Relaxed structures: R-3m PtCoO2(0001) on Ama2 Sr2GeSe4(010)

11 cells of PtCoO2(0001) on 1 of Sr2GeSe4(010), with [41-50] along [001]; the film is strained by +3.5% and −2.0% in the plane and +0.0% along its normal. The learned potential PET-MAD placed the film on the substrate, for up to three pairs of terminations. DFT then relaxed up to 6 Å on each side of the interface, with the rest of the substrate held and the rest of the film rigid, and the same atoms of each slab alone.

The interface (22 Co, 8 Ge, 44 O, 22 Pt, 32 Se and 16 Sr atoms), relaxed in r2SCAN+rVV10:
144
Lattice="7.4389 0 0 0 10.2944 0 0 0 44.8" pbc="T T F"
Sr 0.286 0.104 6.665
Se 1.189 7.544 6.74
Se 5.981 2.559 6.782
Sr 3.903 7.481 8.181
Se 2.708 0.74 8.327
Se 2.924 4.494 8.28
Ge 4.27 2.562 8.376
Ge 0.185 7.567 8.898
Se 6.202 9.454 8.999
Se 6.27 5.707 9.149
Sr 0.462 3.074 9.313
Se 5.234 2.413 10.544
Se 1.916 7.646 10.546
Sr 3.647 10.262 11.313
Sr 3.89 5.057 11.354
Se 1.979 2.574 12.049
Se 5.119 7.721 12.111
Sr 0.406 7.721 13.328
Se 6.375 0.625 13.613
Se 6.375 4.522 13.613
Ge 0.275 2.574 13.696
Ge 3.994 7.721 14.208
Se 2.655 5.773 14.292
Se 2.655 9.669 14.292
Sr 4.126 2.574 14.576
Se 1.399 2.574 15.793
Se 5.699 7.721 15.856
Sr 0.002 0 16.592
Sr 0.002 5.147 16.592
Se 5.699 2.574 17.329
Se 1.399 7.721 17.391
Sr 4.126 7.721 18.608
Se 2.655 0.625 18.892
Se 2.655 4.522 18.892
Ge 3.994 2.574 18.976
Ge 0.275 7.721 19.488
Se 6.375 5.773 19.572
Se 6.375 9.669 19.572
Sr 0.406 2.574 19.856
Se 5.119 2.574 21.073
Se 1.979 7.721 21.136
Sr 3.729 5.147 21.91
Sr 3.99 10.235 21.909
Se 2.165 2.457 22.692
Se 6.562 4.6 23.223
Se 4.623 7.681 23.746
Sr 0.53 8.499 23.84
Se 6.226 0.741 23.948
Ge 0.159 2.636 23.958
Sr 4.05 2.601 25.558
Se 1.832 6.189 25.759
Se 2.645 10.255 25.776
Sr 6.096 5.771 25.864
Ge 3.44 8.006 25.996
Se 0.709 2.877 26.503
Se 6.795 8.729 26.554
Pt 4.461 5.003 28.131
Pt 2.994 0.368 28.234
Pt 5.039 2.309 28.191
Pt 1.699 6.11 28.239
Pt 2.356 3.279 28.298
Pt 7.135 4.124 28.32
Pt 3.757 7.892 28.307
Pt 0.317 1.437 28.372
Pt 6.398 7.146 28.384
Pt 0.909 8.921 28.38
Pt 5.742 9.853 28.371
O 3.056 0.467 30.325
O 1.697 6.073 30.32
O 0.327 1.361 30.395
O 5.074 2.339 30.44
O 2.415 3.274 30.356
O 7.069 4.231 30.369
O 4.404 5.144 30.42
O 6.407 6.971 30.415
O 3.732 7.934 30.383
O 1.064 8.887 30.407
O 5.707 9.879 30.408
Co 1.463 0.161 31.338
Co 3.488 2.039 31.331
Co 0.776 2.974 31.318
Co 2.813 4.844 31.323
Co 0.097 5.777 31.329
Co 2.134 7.64 31.332
Co 6.86 8.59 31.339
Co 4.145 9.528 31.336
Co 6.169 1.115 31.368
Co 5.498 3.915 31.354
Co 4.826 6.696 31.36
O 4.568 0.805 32.308
O 1.873 1.748 32.287
O 6.638 2.683 32.304
O 3.904 3.609 32.307
O 1.204 4.54 32.282
O 5.95 5.486 32.311
O 3.221 6.407 32.301
O 0.532 7.352 32.292
O 5.263 8.301 32.299
O 2.56 9.216 32.3
O 7.306 10.15 32.301
Pt 4.589 0.798 34.3
Pt 1.884 1.734 34.3
Pt 6.618 2.67 34.3
Pt 3.913 3.606 34.3
Pt 1.208 4.542 34.3
Pt 5.942 5.478 34.3
Pt 3.237 6.413 34.3
Pt 0.531 7.349 34.3
Pt 5.265 8.285 34.3
Pt 2.56 9.221 34.3
Pt 7.294 10.157 34.3
O 4.589 0.794 36.271
O 1.884 1.73 36.271
O 6.618 2.666 36.271
O 3.913 3.601 36.271
O 1.208 4.537 36.271
O 5.942 5.473 36.271
O 3.237 6.409 36.271
O 0.532 7.345 36.271
O 5.266 8.281 36.271
O 2.56 9.216 36.271
O 7.294 10.152 36.271
Co 2.991 0.497 37.262
Co 0.286 1.433 37.262
Co 5.019 2.369 37.262
Co 2.314 3.304 37.262
Co 7.048 4.24 37.262
Co 4.343 5.176 37.262
Co 1.638 6.112 37.262
Co 6.372 7.048 37.262
Co 3.667 7.984 37.262
Co 0.962 8.92 37.262
Co 5.696 9.855 37.262
O 1.402 0.192 38.127
O 6.135 1.128 38.127
O 3.43 2.064 38.127
O 0.725 2.999 38.127
O 5.459 3.935 38.127
O 2.754 4.871 38.127
O 0.049 5.807 38.127
O 4.783 6.743 38.127
O 2.078 7.679 38.127
O 6.812 8.615 38.127
O 4.107 9.55 38.127

The strained slab of R-3m PtCoO2(0001) alone (22 Co, 44 O and 22 Pt atoms), relaxed in r2SCAN+rVV10:
88
Lattice="7.4389 0 0 0 10.2944 0 0 0 23.04" pbc="T T F"
Pt 3.032 0.502 6.659
Pt 0.326 1.439 6.659
Pt 5.06 2.375 6.659
Pt 2.356 3.309 6.659
Pt 7.09 4.245 6.659
Pt 4.383 5.183 6.659
Pt 1.679 6.118 6.659
Pt 6.414 7.053 6.659
Pt 3.709 7.989 6.659
Pt 1.002 8.926 6.659
Pt 5.737 9.861 6.659
O 3.051 0.48 8.674
O 0.346 1.416 8.675
O 5.08 2.352 8.674
O 2.375 3.287 8.675
O 7.109 4.223 8.674
O 4.404 5.159 8.675
O 1.699 6.095 8.675
O 6.433 7.031 8.674
O 3.728 7.966 8.675
O 1.023 8.902 8.674
O 5.757 9.838 8.674
Co 1.455 0.181 9.633
Co 6.189 1.117 9.633
Co 3.484 2.053 9.633
Co 0.779 2.989 9.633
Co 5.512 3.925 9.633
Co 2.807 4.861 9.633
Co 0.102 5.797 9.633
Co 4.836 6.732 9.633
Co 2.131 7.668 9.633
Co 6.865 8.604 9.633
Co 4.16 9.54 9.633
O 4.592 0.818 10.597
O 1.887 1.754 10.597
O 6.621 2.69 10.597
O 3.916 3.626 10.597
O 1.21 4.562 10.597
O 5.944 5.498 10.597
O 3.239 6.434 10.597
O 0.534 7.369 10.597
O 5.268 8.305 10.597
O 2.563 9.241 10.597
O 7.297 10.177 10.597
Pt 4.594 0.814 12.598
Pt 1.889 1.75 12.598
Pt 6.623 2.686 12.598
Pt 3.918 3.622 12.598
Pt 1.213 4.558 12.598
Pt 5.947 5.494 12.598
Pt 3.242 6.43 12.598
Pt 0.537 7.365 12.598
Pt 5.271 8.301 12.598
Pt 2.566 9.237 12.598
Pt 7.299 10.173 12.598
O 4.595 0.81 14.569
O 1.889 1.746 14.569
O 6.623 2.682 14.569
O 3.918 3.618 14.569
O 1.213 4.553 14.569
O 5.947 5.489 14.569
O 3.242 6.425 14.569
O 0.537 7.361 14.569
O 5.271 8.297 14.569
O 2.566 9.233 14.569
O 7.3 10.169 14.569
Co 2.996 0.513 15.56
Co 0.291 1.449 15.56
Co 5.025 2.385 15.56
Co 2.32 3.321 15.56
Co 7.053 4.257 15.56
Co 4.348 5.192 15.56
Co 1.643 6.128 15.56
Co 6.377 7.064 15.56
Co 3.672 8 15.56
Co 0.967 8.936 15.56
Co 5.701 9.872 15.56
O 1.407 0.208 16.425
O 6.141 1.144 16.425
O 3.436 2.08 16.425
O 0.731 3.016 16.425
O 5.465 3.951 16.425
O 2.759 4.887 16.425
O 0.054 5.823 16.425
O 4.788 6.759 16.425
O 2.083 7.695 16.425
O 6.817 8.631 16.425
O 4.112 9.567 16.425

The interface (22 Co, 8 Ge, 44 O, 22 Pt, 32 Se and 16 Sr atoms), relaxed in r2SCAN+rVV10:
144
Lattice="7.4389 0 0 0 10.2944 0 0 0 44.8" pbc="T T F"
Sr 0.286 0.104 6.585
Se 5.981 2.559 6.701
Se 1.189 7.544 6.659
Sr 3.903 7.481 8.101
Se 2.708 0.74 8.247
Se 2.924 4.494 8.199
Ge 4.27 2.562 8.296
Ge 0.185 7.567 8.817
Se 6.202 9.454 8.919
Se 6.27 5.707 9.068
Sr 0.462 3.074 9.232
Se 5.234 2.413 10.464
Se 1.916 7.646 10.465
Sr 3.647 10.262 11.232
Sr 3.89 5.057 11.273
Se 1.979 2.574 11.968
Se 5.119 7.721 12.031
Sr 0.406 7.721 13.248
Se 6.375 0.625 13.532
Se 6.375 4.522 13.532
Ge 0.275 2.574 13.616
Ge 3.994 7.721 14.128
Se 2.655 5.773 14.211
Se 2.655 9.669 14.211
Sr 4.126 2.574 14.496
Se 1.399 2.574 15.713
Se 5.699 7.721 15.775
Sr 0.002 0 16.512
Sr 0.002 5.147 16.512
Se 5.699 2.574 17.248
Se 1.399 7.721 17.31
Sr 4.126 7.721 18.527
Se 2.655 0.625 18.812
Se 2.655 4.522 18.812
Ge 3.994 2.574 18.895
Ge 0.275 7.721 19.407
Se 6.375 5.773 19.491
Se 6.375 9.669 19.491
Sr 0.406 2.574 19.775
Se 5.119 2.574 20.993
Se 1.979 7.721 21.055
Sr 3.709 0.046 21.85
Sr 3.657 5.053 21.927
Se 1.736 2.663 22.753
Se 5.026 7.634 22.847
Sr 0.424 8.02 23.571
Se 6.253 0.318 23.711
Ge 7.265 2.336 24.089
Se 5.609 3.943 24.366
Se 2.464 5.882 24.717
Se 2.451 9.794 24.691
Ge 3.683 7.845 24.811
Se 1.412 2.428 26.104
Sr 4.429 1.406 26.164
Se 5.587 8.392 26.22
Sr 0.011 5.253 26.374
O 1.162 2.062 28.015
O 3.239 0.163 28.065
O 5.903 1.075 28.08
O 3.898 2.937 28.084
O 6.578 3.89 28.138
O 1.821 4.842 28.122
O 4.575 5.752 28.121
O 2.529 7.61 28.117
O 5.245 8.509 28.078
O 0.494 9.479 28.098
O 7.265 6.714 28.178
Co 0.053 0.746 29.012
Co 2.788 1.718 29.033
Co 3.449 4.519 29.028
Co 4.098 7.284 29.048
Co 2.098 9.197 29.014
Co 4.797 10.151 29.048
Co 5.478 2.645 29.064
Co 0.738 3.609 29.078
Co 6.131 5.462 29.109
Co 1.433 6.403 29.087
Co 6.865 8.274 29.088
O 1.66 0.492 29.989
O 4.353 1.397 30.018
O 7.083 2.338 30.015
O 2.343 3.282 30.012
O 5.029 4.209 30.03
O 3.03 6.087 30.029
O 5.713 7.043 30.046
O 1.003 7.994 30.036
O 3.703 8.906 30.005
O 6.409 9.858 30.018
O 0.314 5.151 30.056
Pt 1.656 0.479 31.987
Pt 4.353 1.396 32.003
Pt 7.068 2.341 31.999
Pt 2.337 3.278 31.999
Pt 5.032 4.209 32.008
Pt 0.308 5.144 32.019
Pt 3.016 6.091 32.008
Pt 5.714 7.025 32.014
Pt 0.988 7.976 32.011
Pt 3.692 8.903 31.995
Pt 6.402 9.847 32.003
O 1.654 0.471 34.008
O 4.359 1.407 34.008
O 7.064 2.343 34.008
O 2.33 3.278 34.008
O 5.035 4.214 34.008
O 0.302 5.15 34.008
O 3.007 6.086 34.008
O 5.712 7.022 34.008
O 0.978 7.958 34.008
O 3.683 8.894 34.008
O 6.388 9.829 34.008
Co 3.252 0.174 34.962
Co 5.957 1.11 34.962
Co 1.223 2.046 34.962
Co 3.928 2.981 34.962
Co 6.633 3.917 34.962
Co 1.9 4.853 34.962
Co 4.605 5.789 34.962
Co 7.31 6.725 34.962
Co 2.576 7.661 34.962
Co 5.281 8.597 34.962
Co 0.547 9.532 34.962
O 0.114 0.81 35.892
O 2.819 1.746 35.892
O 5.524 2.682 35.892
O 0.79 3.618 35.892
O 3.495 4.553 35.892
O 6.2 5.489 35.892
O 1.466 6.425 35.892
O 4.171 7.361 35.892
O 6.877 8.297 35.892
O 2.143 9.233 35.892
O 4.848 10.169 35.892
Pt 0.105 0.784 37.982
Pt 2.81 1.719 37.982
Pt 5.515 2.655 37.982
Pt 0.781 3.591 37.982
Pt 3.487 4.527 37.982
Pt 6.192 5.463 37.982
Pt 1.458 6.399 37.982
Pt 4.163 7.335 37.982
Pt 6.868 8.27 37.982
Pt 2.134 9.206 37.982
Pt 4.839 10.142 37.982

The strained slab of R-3m PtCoO2(0001) alone (22 Co, 44 O and 22 Pt atoms), relaxed in r2SCAN+rVV10:
88
Lattice="7.4389 0 0 0 10.2944 0 0 0 23.04" pbc="T T F"
O 3.226 0.324 6.599
O 5.931 1.26 6.599
O 1.197 2.196 6.599
O 3.902 3.132 6.599
O 6.607 4.068 6.599
O 1.873 5.004 6.6
O 4.578 5.939 6.599
O 7.283 6.875 6.6
O 2.55 7.811 6.6
O 5.255 8.747 6.599
O 0.521 9.683 6.599
Co 4.815 0.021 7.476
Co 0.082 0.956 7.476
Co 2.787 1.892 7.476
Co 5.492 2.828 7.476
Co 0.758 3.764 7.476
Co 3.463 4.7 7.476
Co 6.168 5.636 7.476
Co 1.434 6.572 7.476
Co 4.139 7.508 7.476
Co 6.844 8.443 7.476
Co 2.111 9.379 7.476
O 1.682 0.661 8.47
O 4.386 1.597 8.47
O 7.091 2.532 8.47
O 2.357 3.468 8.47
O 5.063 4.404 8.47
O 0.329 5.34 8.47
O 3.034 6.276 8.47
O 5.739 7.212 8.47
O 1.005 8.148 8.47
O 3.71 9.083 8.47
O 6.415 10.019 8.47
Pt 1.676 0.656 10.448
Pt 4.382 1.592 10.448
Pt 7.087 2.528 10.448
Pt 2.353 3.464 10.448
Pt 5.058 4.4 10.448
Pt 0.324 5.335 10.448
Pt 3.029 6.271 10.448
Pt 5.734 7.207 10.448
Pt 1 8.143 10.448
Pt 3.705 9.079 10.448
Pt 6.41 10.015 10.448
O 1.674 0.655 12.45
O 4.379 1.591 12.45
O 7.084 2.527 12.45
O 2.351 3.462 12.45
O 5.056 4.398 12.45
O 0.322 5.334 12.45
O 3.027 6.27 12.45
O 5.732 7.206 12.45
O 0.998 8.142 12.45
O 3.703 9.078 12.45
O 6.408 10.013 12.45
Co 3.272 0.358 13.404
Co 5.977 1.294 13.404
Co 1.244 2.23 13.404
Co 3.949 3.165 13.404
Co 6.654 4.101 13.404
Co 1.92 5.037 13.404
Co 4.625 5.973 13.404
Co 7.33 6.909 13.404
Co 2.596 7.845 13.404
Co 5.301 8.78 13.404
Co 0.567 9.716 13.404
O 4.868 0.058 14.335
O 0.134 0.994 14.335
O 2.839 1.93 14.335
O 5.544 2.866 14.335
O 0.81 3.802 14.335
O 3.515 4.737 14.335
O 6.22 5.673 14.335
O 1.487 6.609 14.335
O 4.192 7.545 14.335
O 6.897 8.481 14.335
O 2.163 9.417 14.335
Pt 4.859 0.032 16.424
Pt 0.125 0.968 16.424
Pt 2.83 1.903 16.424
Pt 5.536 2.839 16.424
Pt 0.802 3.775 16.424
Pt 3.507 4.711 16.424
Pt 6.212 5.647 16.424
Pt 1.478 6.583 16.424
Pt 4.183 7.519 16.424
Pt 6.888 8.454 16.424
Pt 2.154 9.39 16.424
